Tetragonal BaPb3Sb2O from first principles

BaPb3Sb2O was derived from BaSr3Sb2O (I4mm; itself a constructed crystal) by replacing Sr by Pb.

How was it computed?
We optimised the atoms and lattice with plane-wave HSE06 in our DFT code, keeping the symmetry. We then ran TASK (GPAW) on the result. For comparison we relaxed it with r2SCAN (our DFT code) and the machine-learned potential SevenNet-0.

Computing times, on virtual CPUs of a shared AMD EPYC server
Method | k-points | One run
HSE06 (our DFT code) | 5×5×5 | 50 s on 4 CPUs
r2SCAN (our DFT code) | 5×5×5 | 47 s on 1 CPU
TASK (GPAW) | 5×5×5 | not given
v2-sregTM (VASP) | 5×5×5 | not given
r2SCAN0+SOC (our DFT code) | 3×3×3 | 2.9 min on 8 CPUs
SevenNet-0 | n/a | under 1 s on 1 CPU
One run is the wall time to compute the 7-atom cell from scratch, at fixed geometry with those k-points, plus any analysis of its bands, orbitals and charges, which differs between methods. Semilocal runs correct the energies, forces and stresses of r2SCAN0+SOC (our DFT code) for a coarse k-mesh, and a single run's time leaves them out.

A machine-learned potential finds that this structure, once disturbed, distorts and gains at least 14 meV per atom. Spin-orbit coupling is left out of the properties listed below, though the crystal holds Pb and Sb.

What does the calculation predict?
Method | Band gap (eV) | Formation energy (eV/atom) | Volume per atom (Å³) | Harmonic-mean hole mass (m_e)
HSE06 | 0.36 | −0.606 | 30.11 | n/a
r2SCAN | 0.32 | −0.709 | 30.34 | 0.19
SevenNet-0 | n/a | −0.601 | 30.92 | n/a
TASK | 0.56 | n/a | n/a | n/a

LDA in the program Quantum ESPRESSO disagrees on the band gap, giving 0.00 eV. PBEsol in our DFT code disagrees on the band gap, giving 0.02 eV.

What is known of its stability?
At 0 K, HSE06 finds it unstable, with imaginary vibration at the zone centre (down to 144i cm⁻¹).

Where are the atoms?
Tetragonal, I4mm (No. 107), with a = 4.964 Å, c = 17.105 Å
O 2a (0, 0, 0.8404)
Pb 2a (0, 0, 0.6403), 4b (0, 1/2, 0.3191)
Sb 2a (0, 0, 0.4616), 2a (0, 0, 0.1910)
Ba 2a (0, 0, 0.9892)

Ba has 1 O at 2.54 and 5 Sb at 3.45 to 3.54 Å.